Relaxed structures from a DFT study of N on O's site in amorphous In-Ga-Zn oxide (In:Ga:Zn = 3:1:1)

They can include metastable forms and reference structures, such as a clean host or a free molecule. Learned potentials proposed many of the starting structures, and made any amorphous part.

A periodic cell (Ga14In42NO97Zn14, charge +1), relaxed in r2SCAN:
168
Lattice="12.9995 0 0 0 12.9995 0 0 0 12.9995" pbc="T T T"
O 5.083 5.7 0.144
O 12.527 2.312 0.161
O 2.447 2.385 0.172
In 0.814 4.017 0.352
O 8.084 6.688 0.437
In 1.718 11.349 0.437
In 9.057 4.622 0.554
O 8.661 9.362 0.645
O 8.501 12.372 0.614
O 9.717 2.607 0.662
In 12.759 8.884 0.849
Zn 3.887 1.143 0.868
In 5.597 3.895 1.099
Zn 6.922 8.396 1.062
O 11.3 10.79 1.093
O 2.456 4.832 1.324
O 3.566 10.45 1.255
O 0.272 6.908 1.357
Ga 5.289 11.166 1.403
O 10.936 7.934 1.532
O 1.013 0.011 1.746
O 3.134 7.726 1.825
O 5.014 12.89 1.776
In 11.388 2.367 1.875
Zn 4.823 6.655 1.879
O 7.451 4.247 1.958
O 0.863 10.214 2.039
O 12.469 4.395 2.056
Ga 1.838 6.379 2.081
Ga 11.603 6.214 2.195
O 4.504 2.475 2.271
In 9.92 9.703 2.341
O 6.501 10.2 2.321
Ga 8.948 12.981 2.258
O 10.766 0.407 2.415
O 9.916 5.359 2.368
In 12.327 11.904 2.61
O 6.39 7.432 2.736
O 7.741 1.184 2.964
O 4.767 5.078 2.981
In 8.279 6.501 2.952
In 2.749 9.652 3.063
In 3.069 3.835 3.173
O 9.036 11.432 3.432
In 5.604 0.978 3.509
In 8.04 3.208 3.595
In 1.82 0.447 3.717
O 9.106 8.324 3.68
O 1.523 2.576 3.844
O 1.608 5.579 3.758
O 11.231 2.852 3.882
O 11.836 6.744 3.977
O 11.663 10.271 3.978
In 12.992 4.008 4.142
In 7.188 10.758 4.204
O 2.362 11.429 4.207
Zn 5.917 8.21 4.468
O 1.585 8.692 4.505
O 4.348 9.476 4.516
O 12.994 12.754 4.547
O 3.717 0.805 4.638
O 7.631 5.271 4.601
O 6.186 2.824 4.681
O 5.865 12.23 4.696
In 5.511 4.989 4.935
Zn 10.37 11.427 4.98
In 0.577 6.919 5.054
In 10.771 8.267 5.065
Ga 10.522 1.948 5.288
O 8.833 2.607 5.407
O 3.566 4.102 5.406
In 0.629 10.424 5.37
O 6.971 9.332 5.642
In 4.055 11.612 5.572
O 5.076 6.922 5.756
O 10.317 0.167 5.89
In 3.369 8.373 6.039
O 0.019 4.903 6.078
O 9.911 9.956 6.142
In 3.285 2.158 6.188
Ga 7.04 2.4 6.289
Zn 8.565 5.402 6.321
O 9.733 7.043 6.372
O 12.527 8.323 6.424
O 11.886 2.303 6.49
In 12.784 0.35 6.629
O 1.994 6.921 6.586
O 2.543 10.298 6.627
Zn 8.39 8.618 6.692
O 1.923 0.636 6.764
O 12.551 11.28 6.946
O 7.385 0.761 7.06
O 5.145 2.225 7.194
Ga 11.856 4.037 7.247
In 2.687 5.057 7.161
Ga 9.132 0.302 7.332
O 7.328 3.966 7.288
O 10.088 4.536 7.462
O 7.64 6.956 7.71
O 4.831 11.783 7.683
O 2.314 3.148 8.009
O 4.557 5.298 8.046
In 5.668 7.033 7.988
In 10.914 10.44 7.982
In 0.212 7.307 8.127
O 3.996 8.327 8.207
Zn 5.594 3.81 8.406
O 9.377 11.845 8.413
In 5.718 0.734 8.514
In 9.705 6.765 8.511
O 9.604 1.55 8.641
O 9.556 8.938 8.603
In 2.759 10.278 8.657
O 12.772 0.666 8.786
In 1.987 1.062 8.818
In 8.773 3.467 8.867
O 1.648 5.927 8.916
O 12.399 3.781 8.995
Ga 5.752 10.925 9.073
O 11.639 6.654 9.316
O 1.281 8.78 9.296
Zn 11.49 1.942 9.404
O 6.7 9.38 9.38
Zn 2.766 7.397 9.518
O 1.979 12.001 9.541
O 6.641 2.699 9.609
O 6.697 12.369 9.741
O 4.011 0.959 9.836
In 1.368 4.09 9.877
O 9.029 5.279 9.893
O 11.858 10.646 9.924
Zn 0.073 12.118 9.945
Ga 8.465 9.382 9.993
O 4.27 10.483 10.178
In 8.748 12.774 10.206
O 5.822 6.566 10.375
O 1.544 2.053 10.633
O 10.486 2.991 10.737
In 11.365 4.959 10.693
O 3.459 4.397 10.764
Zn 5.517 8.57 10.775
Zn 0.117 9.242 10.771
Zn 3.565 12.217 10.8
O 8.688 7.862 10.964
O 8.848 10.798 11.192
O 10.57 0.157 11.34
In 3.582 2.42 11.342
In 7.632 6.083 11.307
O 3.494 7.418 11.287
Ga 6.875 2.568 11.442
Ga 4.403 5.8 11.441
O 8.197 1.341 11.489
O 0.323 4.815 11.531
Ga 9.938 1.786 12.035
O 11.635 9.005 12.03
In 11.124 11.217 12
O 0.166 12.111 12.027
O 7.456 4.166 12.146
O 10.51 5.716 12.438
O 1.471 9.44 12.397
In 0.965 1.003 12.533
O 5.349 2.389 12.498
O 2.949 12.818 12.503
In 9.913 7.751 12.672
N 5.657 9.087 12.654
O 6.018 10.597 12.673
In 3.428 8.751 12.893
Ga 7.934 10.864 12.878

A periodic cell (Ga14In42NO97Zn14, charge +1), relaxed in HSE06:
168
Lattice="12.9995 0 0 0 12.9995 0 0 0 12.9995" pbc="T T T"
O 2.466 2.4 0.137
O 12.575 2.309 0.2
O 5.059 5.664 0.187
In 0.818 4.019 0.347
In 1.691 11.342 0.458
O 9.767 2.677 0.604
In 8.999 4.659 0.563
O 8.434 12.404 0.634
O 8.124 6.747 0.734
O 8.658 9.425 0.736
In 12.746 8.868 0.83
Zn 3.852 1.136 0.866
In 5.519 3.866 1.106
O 11.293 10.806 1.096
Zn 6.904 8.448 1.17
O 2.434 4.817 1.341
O 3.529 10.438 1.25
O 0.258 6.905 1.36
Ga 5.24 11.17 1.393
O 10.94 7.919 1.537
O 7.412 4.076 1.846
O 3.121 7.734 1.81
O 4.978 12.889 1.777
O 1.01 12.997 1.779
In 11.372 2.38 1.857
Zn 4.82 6.655 1.888
O 0.836 10.192 2.039
O 12.481 4.397 2.052
Ga 1.836 6.384 2.062
Ga 11.609 6.209 2.233
O 4.455 2.461 2.278
Ga 8.941 12.954 2.272
O 10.749 0.416 2.403
O 9.941 5.318 2.351
In 9.973 9.703 2.394
O 6.417 10.21 2.353
In 12.302 11.922 2.605
O 6.351 7.425 2.803
In 8.311 6.548 2.917
O 7.713 1.114 3.006
O 4.762 5.063 2.988
In 2.711 9.619 3.06
In 3.067 3.857 3.2
In 5.555 0.968 3.504
In 7.985 3.146 3.52
O 9.024 11.414 3.453
In 1.828 0.447 3.719
O 1.61 5.603 3.746
O 9.152 8.316 3.705
O 1.556 2.575 3.859
O 11.307 2.784 3.873
O 11.835 6.723 4.005
O 11.626 10.298 3.972
In 0.021 3.989 4.108
In 7.151 10.826 4.169
O 2.393 11.43 4.188
O 7.657 5.207 4.474
Zn 5.858 8.24 4.472
O 1.512 8.733 4.549
O 4.269 9.445 4.54
O 0.036 12.7 4.567
O 3.695 0.816 4.661
O 6.173 2.803 4.651
O 5.816 12.248 4.707
In 5.551 5.015 4.906
Zn 10.331 11.345 5.047
In 0.58 6.901 5.073
In 10.746 8.176 5.121
Ga 10.526 1.909 5.26
O 8.863 2.666 5.335
In 0.643 10.521 5.304
O 3.611 4.128 5.428
O 6.921 9.406 5.577
In 4.042 11.61 5.598
O 5.125 6.91 5.793
O 10.249 0.138 5.859
O 0.05 4.843 6.025
Zn 8.812 5.039 6.045
In 3.33 8.403 6.083
In 3.284 2.188 6.186
Ga 7.027 2.382 6.244
O 9.899 9.844 6.231
O 9.523 6.921 6.257
O 11.894 2.215 6.471
O 12.437 8.138 6.48
In 12.812 0.32 6.648
O 2.016 6.901 6.576
Zn 8.282 8.612 6.598
O 2.532 10.347 6.65
O 1.92 0.678 6.777
O 12.499 11.252 6.898
O 7.403 0.774 7.039
O 5.162 2.229 7.174
O 7.365 3.969 7.196
Ga 11.953 3.953 7.209
In 2.776 5.085 7.199
Ga 9.126 0.256 7.338
O 10.171 4.399 7.328
O 4.863 11.8 7.699
O 2.354 3.182 8.002
In 5.684 7.083 7.969
O 7.641 7.399 8.017
In 10.941 10.419 8.04
O 4.628 5.334 8.09
In 0.255 7.274 8.168
O 3.987 8.347 8.191
In 9.741 6.765 8.318
Zn 5.644 3.814 8.361
O 9.37 11.807 8.433
In 5.709 0.724 8.474
O 9.616 1.508 8.627
In 2.742 10.312 8.679
O 12.78 0.668 8.78
In 1.983 1.112 8.815
In 8.791 3.408 8.753
O 1.706 5.941 8.934
O 9.842 8.858 8.865
O 12.452 3.745 8.967
O 11.632 6.537 9.202
Ga 5.716 10.968 9.177
O 1.281 8.786 9.305
Zn 11.495 1.94 9.385
O 6.757 9.523 9.51
O 1.961 12.057 9.516
O 6.712 2.74 9.565
O 9.05 5.27 9.618
Zn 2.814 7.447 9.572
O 4.011 1.01 9.816
O 6.693 12.44 9.755
In 1.375 4.127 9.902
Ga 8.538 9.378 9.988
O 11.899 10.688 9.963
Zn 0.085 12.171 9.992
O 4.199 10.575 10.19
In 8.74 12.766 10.226
O 5.868 6.527 10.444
O 1.547 2.084 10.628
In 11.339 4.961 10.626
O 10.477 3.013 10.685
O 3.456 4.412 10.775
Zn 0.113 9.271 10.796
Zn 3.52 12.289 10.792
Zn 6.029 8.427 10.968
In 7.809 5.989 11.086
O 8.342 7.99 11.191
O 8.894 10.808 11.229
O 10.559 0.173 11.345
In 3.595 2.45 11.322
Ga 6.898 2.607 11.404
O 3.393 7.322 11.376
O 8.197 1.361 11.475
O 0.251 4.808 11.537
Ga 4.424 5.799 11.478
Ga 9.928 1.82 11.997
O 7.528 4.212 12.046
O 11.585 8.999 12.045
In 11.122 11.229 12.008
O 10.147 5.793 12.145
O 0.158 12.141 12.063
O 5.371 2.438 12.45
O 1.458 9.454 12.398
In 0.987 1.015 12.532
O 2.91 12.816 12.523
In 9.803 7.805 12.749
N 5.651 9.115 12.722
O 6.022 10.584 12.702
In 3.445 8.769 12.837
Ga 7.944 10.88 12.893

A periodic cell (Ga14In42O98Zn14), relaxed in r2SCAN:
168
Lattice="12.9995 0 0 0 12.9995 0 0 0 12.9995" pbc="T T T"
O 5.034 5.531 0.14
O 12.531 2.293 0.195
O 2.449 2.362 0.212
In 0.822 3.998 0.375
In 1.76 11.278 0.41
In 9.072 4.6 0.536
O 8.088 6.66 0.503
O 8.956 12.4 0.62
O 9.742 2.581 0.699
O 8.643 9.422 0.669
Zn 3.848 1.106 0.928
In 12.745 8.867 0.856
In 5.604 3.809 1.117
Zn 6.888 8.52 1.109
O 3.611 10.325 1.097
O 11.365 10.749 1.116
Ga 5.286 11.2 1.192
O 2.436 4.805 1.384
O 0.265 6.905 1.425
O 10.928 7.907 1.562
O 1.049 12.971 1.746
Zn 4.868 6.598 1.804
In 11.412 2.394 1.922
O 7.457 4.198 1.936
O 3.126 7.662 1.898
O 4.867 12.814 1.884
O 0.917 10.176 2.038
O 12.483 4.388 2.078
Ga 1.822 6.345 2.148
Ga 11.587 6.184 2.223
O 6.463 10.249 2.21
O 4.513 2.436 2.308
Ga 9.058 12.997 2.324
O 9.909 5.315 2.377
In 9.951 9.68 2.373
O 10.855 0.442 2.579
In 12.365 11.879 2.625
O 6.371 7.443 2.726
In 8.24 6.469 2.892
O 7.76 1.145 2.967
O 4.787 5.068 3.016
In 2.808 9.627 3.025
In 3.095 3.817 3.208
O 9.038 11.409 3.441
In 5.601 0.95 3.537
In 8.019 3.186 3.589
In 1.87 0.437 3.702
O 9.109 8.269 3.68
O 1.513 2.555 3.809
O 1.595 5.572 3.827
O 11.247 2.898 3.927
O 11.806 6.636 4.04
O 11.65 10.274 3.976
In 7.14 10.765 4.1
In 0.02 4.02 4.185
O 2.435 11.42 4.159
Zn 5.905 8.186 4.458
O 1.574 8.722 4.509
O 4.348 9.469 4.511
O 7.633 5.233 4.581
O 0.085 12.676 4.578
O 3.729 0.802 4.683
O 6.192 2.807 4.697
O 5.89 12.237 4.73
In 5.496 5.018 4.999
Zn 10.343 11.337 5.031
In 0.567 6.96 5.071
In 10.678 8.119 5.138
Ga 10.536 1.926 5.285
In 0.677 10.489 5.308
O 8.871 2.685 5.417
O 3.543 4.066 5.398
O 6.946 9.381 5.564
In 4.077 11.586 5.573
O 5.087 6.959 5.768
O 10.285 0.141 5.855
In 3.39 8.357 6.061
In 3.302 2.139 6.236
O 0.095 4.841 6.162
Zn 8.774 5.077 6.183
O 9.878 9.844 6.19
Ga 7.035 2.434 6.318
O 9.517 6.921 6.4
O 11.913 2.229 6.492
O 12.417 8.186 6.467
O 1.986 6.933 6.595
O 2.569 10.301 6.637
In 12.806 0.302 6.652
Zn 8.265 8.605 6.666
O 1.94 0.59 6.789
O 12.536 11.228 6.91
O 7.399 0.782 7.035
In 2.622 5.028 7.133
O 5.171 2.27 7.216
Ga 9.129 0.281 7.319
Ga 11.928 3.939 7.305
O 7.38 3.988 7.325
O 10.154 4.419 7.482
O 4.862 11.786 7.669
O 4.582 5.261 7.846
O 2.302 3.105 8.006
In 10.947 10.395 8.006
O 7.556 7.423 8.057
In 5.617 7.015 8.231
In 0.172 7.228 8.156
O 3.929 8.322 8.267
O 9.398 11.811 8.376
In 5.744 0.786 8.521
Zn 5.616 3.865 8.491
In 9.6 6.769 8.535
O 9.593 1.501 8.668
In 2.764 10.219 8.685
O 12.775 0.617 8.803
In 1.978 1.035 8.834
O 9.741 8.906 8.793
In 8.801 3.449 8.944
O 1.626 5.862 8.903
Ga 5.809 10.981 9.032
O 12.421 3.672 9.059
O 11.578 6.551 9.292
O 1.235 8.741 9.299
Zn 11.47 1.853 9.493
O 1.998 11.954 9.548
O 6.656 2.685 9.63
Zn 2.714 7.361 9.571
O 6.735 9.562 9.71
O 6.761 12.43 9.678
O 4.015 0.95 9.816
In 1.387 4.037 9.914
O 8.944 5.303 9.903
O 11.882 10.652 9.955
Zn 0.104 12.1 9.996
Ga 8.536 9.373 10.062
O 4.324 10.564 10.215
In 8.804 12.777 10.175
O 5.738 6.168 10.289
O 1.538 1.976 10.672
O 10.408 3.001 10.747
O 3.445 4.265 10.71
In 11.361 4.939 10.71
Zn 0.063 9.206 10.776
Zn 3.569 12.253 10.799
O 8.59 7.868 11.078
O 8.983 10.842 11.229
O 10.664 0.219 11.273
In 3.585 2.34 11.382
Ga 4.345 5.7 11.444
In 7.5 6.107 11.356
O 3.144 7.089 11.386
Zn 5.699 9.608 11.397
O 8.201 1.281 11.533
Ga 6.895 2.534 11.465
O 0.317 4.771 11.551
O 11.593 8.976 12.048
In 11.11 11.232 12.031
Ga 9.933 1.756 12.072
O 7.497 4.133 12.144
O 0.181 12.078 12.064
O 1.423 9.373 12.384
O 5.37 2.31 12.514
O 10.538 5.707 12.462
O 2.956 12.806 12.512
In 0.961 0.967 12.591
O 6.242 11.147 12.574
In 9.882 7.733 12.711
O 5.404 8.384 12.8
In 3.299 8.483 12.892
Ga 8.043 11.03 12.923

A periodic cell (Ga14In42NO97Zn14, net moment 1 μB), relaxed in r2SCAN:
168
Lattice="12.9995 0 0 0 12.9995 0 0 0 12.9995" pbc="T T T"
O 5.045 5.63 0.117
O 12.501 2.341 0.154
O 2.424 2.444 0.152
In 0.827 4.04 0.361
In 1.71 11.334 0.42
In 9.089 4.586 0.615
O 8.116 6.652 0.6
O 8.966 12.417 0.644
O 9.765 2.589 0.723
O 8.674 9.423 0.712
In 12.741 8.872 0.823
Zn 3.826 1.22 0.895
In 5.619 3.89 1.077
O 3.59 10.416 1.08
O 11.365 10.757 1.1
Ga 5.25 11.278 1.133
Zn 6.92 8.543 1.16
O 2.45 4.859 1.348
O 0.255 6.908 1.403
O 10.935 7.903 1.559
O 0.981 0.025 1.736
Zn 4.852 6.705 1.793
O 3.099 7.733 1.833
O 4.881 12.91 1.789
In 11.447 2.382 1.929
O 7.452 4.2 1.977
O 0.885 10.199 2.025
O 12.487 4.393 2.065
Ga 1.833 6.395 2.119
O 6.526 10.392 2.089
Ga 11.606 6.202 2.245
Ga 9.065 0.001 2.347
O 4.512 2.525 2.276
O 9.943 5.32 2.403
In 9.991 9.679 2.412
O 10.857 0.451 2.602
In 12.348 11.876 2.63
O 6.382 7.483 2.765
In 8.251 6.477 2.895
O 7.752 1.138 2.962
O 4.776 5.148 2.991
In 2.769 9.635 2.986
In 3.085 3.882 3.192
In 5.575 0.995 3.477
O 9.047 11.411 3.462
In 8.016 3.155 3.605
In 1.812 0.484 3.687
O 9.13 8.261 3.693
O 1.5 2.606 3.772
O 1.602 5.593 3.792
O 11.213 2.909 3.924
O 11.622 10.255 3.974
In 7.11 10.821 4.043
O 11.808 6.616 4.057
O 2.397 11.447 4.086
In 12.994 4.041 4.175
Zn 5.885 8.207 4.476
O 1.536 8.717 4.466
O 4.318 9.463 4.462
O 3.692 0.86 4.606
O 7.65 5.215 4.564
O 0.055 12.671 4.566
O 6.172 2.785 4.698
O 5.841 12.274 4.653
In 5.532 5.012 4.943
In 0.574 6.944 5.076
Zn 10.346 11.306 5.072
In 10.664 8.084 5.164
Ga 10.52 1.91 5.281
In 0.649 10.469 5.318
O 8.837 2.615 5.432
O 3.591 4.103 5.406
O 6.939 9.431 5.499
In 3.996 11.655 5.47
O 5.12 6.946 5.809
O 10.268 0.121 5.868
In 3.342 8.409 6.03
O 0.074 4.852 6.138
In 3.314 2.161 6.205
Zn 8.775 5.007 6.155
O 9.863 9.812 6.242
Ga 6.979 2.352 6.331
O 9.424 6.906 6.374
O 11.897 2.229 6.475
O 12.404 8.165 6.453
In 12.768 0.302 6.634
O 2.021 6.927 6.565
Zn 8.222 8.686 6.648
O 2.465 10.277 6.587
O 1.873 0.682 6.708
O 12.436 11.237 6.858
O 7.36 0.686 7.04
O 5.167 2.159 7.25
In 2.7 5.067 7.163
Ga 9.105 0.227 7.323
O 7.339 3.948 7.264
Ga 11.928 3.939 7.285
O 10.141 4.374 7.438
O 4.499 11.874 7.505
O 2.346 3.147 7.993
O 4.621 5.266 7.989
In 5.639 7.048 8.037
In 10.934 10.396 8.046
O 7.551 7.626 8.143
In 0.177 7.257 8.168
O 3.977 8.4 8.212
In 5.604 0.414 8.354
O 9.345 11.777 8.42
Zn 5.598 3.753 8.467
In 9.599 6.793 8.465
In 3.196 10.483 8.53
O 9.577 1.461 8.658
O 12.76 0.624 8.779
In 1.954 1.091 8.765
In 8.766 3.409 8.887
O 1.662 5.904 8.892
O 9.839 8.874 8.935
O 12.436 3.667 9.035
O 11.557 6.492 9.212
O 1.173 8.749 9.279
O 1.981 11.997 9.407
Zn 11.466 1.851 9.485
Zn 2.7 7.521 9.515
O 6.762 2.828 9.673
O 3.993 0.963 9.774
O 8.929 5.3 9.773
In 1.396 4.093 9.896
O 6.752 9.654 9.934
Zn 0.133 12.073 9.929
O 6.711 12.576 9.887
O 11.857 10.688 9.974
Ga 8.569 9.402 10.094
In 8.825 12.836 10.193
O 5.834 6.444 10.404
O 4.179 10.663 10.471
O 1.539 2.028 10.624
O 10.39 3.014 10.714
O 3.495 4.317 10.68
In 11.363 4.928 10.653
Zn 0.047 9.202 10.746
Ga 5.942 11.121 10.661
Zn 3.317 12.356 10.802
Zn 6.11 8.28 11.104
O 8.404 7.908 11.179
O 10.688 0.263 11.277
In 3.591 2.376 11.318
In 7.696 5.926 11.334
O 3.191 7.17 11.31
O 8.995 10.877 11.271
Ga 4.347 5.757 11.419
Ga 6.895 2.504 11.469
O 0.299 4.811 11.534
O 8.23 1.298 11.594
O 11.564 8.963 12.029
In 11.128 11.266 12.021
O 0.191 12.117 12.022
Ga 9.966 1.798 12.083
O 7.474 4.09 12.247
O 10.337 5.712 12.295
O 1.39 9.419 12.381
In 0.935 1.025 12.55
O 5.345 2.343 12.494
O 6.276 11.234 12.513
O 2.887 12.892 12.552
In 9.849 7.754 12.733
In 3.311 8.627 12.784
N 5.448 8.464 12.866
Ga 8.076 11.023 12.992

A periodic cell (Ga14In42NO97Zn14, net moment 1 μB), relaxed in HSE06:
168
Lattice="12.9995 0 0 0 12.9995 0 0 0 12.9995" pbc="T T T"
Ga 8.07 11.029 0.006
O 2.44 2.435 0.116
O 4.996 5.624 0.147
O 12.548 2.317 0.204
In 0.82 4.022 0.357
In 1.7 11.317 0.438
In 9.019 4.641 0.634
O 8.938 12.434 0.647
O 9.794 2.668 0.673
O 8.687 9.455 0.742
O 8.15 6.733 0.783
In 12.735 8.866 0.832
Zn 3.822 1.206 0.874
In 5.56 3.888 1.081
O 3.575 10.399 1.106
O 11.371 10.777 1.104
Ga 5.237 11.258 1.136
Zn 6.944 8.513 1.208
O 2.416 4.827 1.366
O 0.245 6.901 1.399
O 10.943 7.904 1.569
O 0.996 0 1.762
Zn 4.866 6.718 1.818
O 4.881 12.902 1.768
In 11.415 2.405 1.919
O 7.412 4.107 1.923
O 3.075 7.717 1.861
O 0.877 10.181 2.031
O 12.486 4.394 2.068
Ga 1.814 6.373 2.119
O 6.513 10.385 2.097
O 4.483 2.513 2.269
Ga 11.609 6.201 2.271
Ga 9.06 12.993 2.35
O 9.946 5.313 2.404
In 10.018 9.691 2.424
O 10.847 0.464 2.58
In 12.341 11.899 2.631
O 6.374 7.476 2.836
O 7.73 1.111 2.951
O 4.757 5.135 2.995
In 8.292 6.53 2.953
In 2.737 9.616 3.009
In 3.085 3.877 3.207
In 5.553 0.982 3.453
O 9.049 11.409 3.464
In 7.973 3.126 3.572
In 1.814 0.476 3.696
O 9.175 8.29 3.724
O 1.53 2.596 3.791
O 1.592 5.586 3.793
O 11.26 2.869 3.925
O 11.628 10.291 3.963
In 7.114 10.843 4.019
O 11.819 6.655 4.059
O 2.398 11.438 4.097
In 0.017 4.01 4.156
O 7.647 5.19 4.522
Zn 5.855 8.229 4.517
O 1.504 8.727 4.512
O 4.274 9.452 4.495
O 3.684 0.85 4.612
O 5.825 12.267 4.621
O 0.072 12.666 4.581
O 6.155 2.762 4.673
In 5.539 5.03 4.921
In 0.577 6.917 5.097
Zn 10.35 11.293 5.087
In 10.683 8.075 5.191
Ga 10.52 1.892 5.271
In 0.664 10.505 5.319
O 8.828 2.575 5.365
O 3.623 4.106 5.426
O 6.943 9.473 5.477
In 4.006 11.647 5.454
O 5.13 6.934 5.835
O 10.242 0.109 5.864
O 0.055 4.822 6.093
Zn 8.788 4.982 6.108
In 3.307 8.419 6.06
In 3.323 2.164 6.201
Ga 6.976 2.32 6.286
O 9.406 6.891 6.345
O 9.894 9.795 6.275
O 11.896 2.178 6.473
O 12.389 8.076 6.487
In 12.794 0.29 6.65
O 2.046 6.891 6.555
Zn 8.212 8.726 6.634
O 2.468 10.298 6.607
O 1.879 0.71 6.728
O 12.427 11.231 6.858
O 7.364 0.681 7.043
O 5.174 2.143 7.239
O 7.344 3.916 7.2
Ga 11.944 3.902 7.246
In 2.766 5.072 7.199
Ga 9.103 0.211 7.325
O 10.153 4.29 7.337
O 4.529 11.894 7.472
O 2.372 3.159 7.993
O 4.654 5.298 8.042
In 5.642 7.087 8.04
O 7.553 7.662 8.129
In 10.933 10.411 8.079
In 0.171 7.215 8.193
O 3.972 8.423 8.21
In 5.613 0.418 8.355
Zn 5.636 3.754 8.413
In 9.624 6.842 8.403
O 9.348 11.778 8.438
In 3.255 10.538 8.512
O 9.582 1.443 8.653
O 12.778 0.618 8.786
In 1.962 1.111 8.772
In 8.78 3.378 8.786
O 1.671 5.896 8.893
O 12.444 3.673 9.004
O 9.849 8.88 8.978
O 11.536 6.469 9.2
O 1.114 8.696 9.309
O 2.002 12.014 9.393
Zn 11.479 1.858 9.46
Zn 2.685 7.548 9.531
O 8.949 5.283 9.588
O 6.805 2.876 9.652
O 4.003 0.988 9.777
In 1.377 4.104 9.902
Zn 0.158 12.067 9.938
O 6.724 12.571 9.873
O 6.756 9.637 9.983
O 11.862 10.699 9.994
Ga 8.568 9.391 10.13
In 8.825 12.84 10.207
O 5.873 6.442 10.427
O 4.203 10.714 10.434
O 1.544 2.044 10.617
In 11.334 4.926 10.633
O 10.407 3.019 10.685
O 3.459 4.354 10.712
Ga 5.963 11.123 10.668
Zn 0.015 9.183 10.773
Zn 3.321 12.382 10.802
In 7.804 5.89 11.154
O 8.362 7.905 11.235
Zn 6.141 8.256 11.181
O 10.663 0.266 11.298
In 3.599 2.414 11.298
O 3.248 7.208 11.304
O 8.995 10.879 11.285
Ga 6.913 2.566 11.449
Ga 4.376 5.771 11.424
O 0.246 4.789 11.539
O 8.222 1.332 11.573
In 11.129 11.279 12.032
O 0.194 12.122 12.035
Ga 9.95 1.828 12.059
O 11.539 8.964 12.059
O 7.492 4.166 12.191
O 10.122 5.739 12.154
O 1.388 9.405 12.408
In 0.956 1.016 12.547
O 5.356 2.397 12.458
O 6.272 11.226 12.521
O 2.868 12.862 12.562
In 9.812 7.771 12.783
In 3.295 8.599 12.83
N 5.427 8.447 12.933
